Relaxed surfaces of Mo3Te4 (R-3)

Miller indices refer to the conventional cell with roughly a = 10.2 Å, c = 11.7 Å. A slab's termination, or an adsorbate's site, needn't be the most stable one. Unless it was free, the lattice is the bulk crystal's, which may come from another functional.

A (10-11) slab with C added as an adsorbate (CMo12Te16), relaxed in RPBE with the first 14 atoms held:
29
Lattice="7.2923 0 0 -0.2696 7.2873 0 0 0 27.4258" pbc="T T F"
Te 4.999 2.483 6.057
Te 1.322 1.285 6.715
Mo 2.703 3.604 7.055
Te 4.015 6.045 7.097
Te 0.397 4.914 7.847
Mo 3.645 1.393 8.258
Mo 5.026 3.759 8.511
Mo 1.387 2.589 9.151
Mo 2.746 4.983 9.394
Te 6.009 1.461 9.733
Te 2.379 0.334 10.517
Mo 3.692 2.784 10.666
Te 5.071 5.169 10.867
Te 1.293 3.953 11.553
Te 4.635 2.194 13.361
Te 0.898 0.992 14.046
Mo 2.239 3.376 14.309
Te 3.601 5.797 14.45
Te -0.065 4.682 15.201
Mo 3.21 1.162 15.503
Mo 4.552 3.534 15.756
Mo 0.96 2.348 16.42
Mo 2.249 4.844 16.683
Te 5.589 1.166 17.006
Te 1.861 0.096 17.824
Mo 3.337 2.412 17.905
Te 4.837 4.868 18.271
C 2.823 4.256 18.508
Te 0.894 3.54 19.05

A (10-11) slab with O added as an adsorbate (Mo12OTe16), relaxed in RPBE with the first 14 atoms held:
29
Lattice="7.2923 0 0 -0.2696 7.2873 0 0 0 27.4258" pbc="T T F"
Te 4.999 2.483 6.057
Te 1.322 1.285 6.715
Mo 2.703 3.604 7.055
Te 4.015 6.045 7.097
Te 0.397 4.914 7.847
Mo 3.645 1.393 8.258
Mo 5.026 3.759 8.511
Mo 1.387 2.589 9.151
Mo 2.746 4.983 9.394
Te 6.009 1.461 9.733
Te 2.379 0.334 10.517
Mo 3.692 2.784 10.666
Te 5.071 5.169 10.867
Te 1.293 3.953 11.553
Te 4.675 2.224 13.338
Te 0.906 0.976 14.062
Mo 2.27 3.36 14.267
Te 3.604 5.781 14.46
Te -0.001 4.648 15.273
Mo 3.249 1.2 15.54
Mo 4.578 3.501 15.8
Mo 1.046 2.312 16.471
Mo 2.382 4.602 16.734
Te 5.604 1.184 17.039
Te 2.01 0.05 17.803
Te 4.681 4.68 18.272
Mo 3.58 2.19 18.684
Te 1.142 3.521 18.944
O 4.023 1.756 20.259
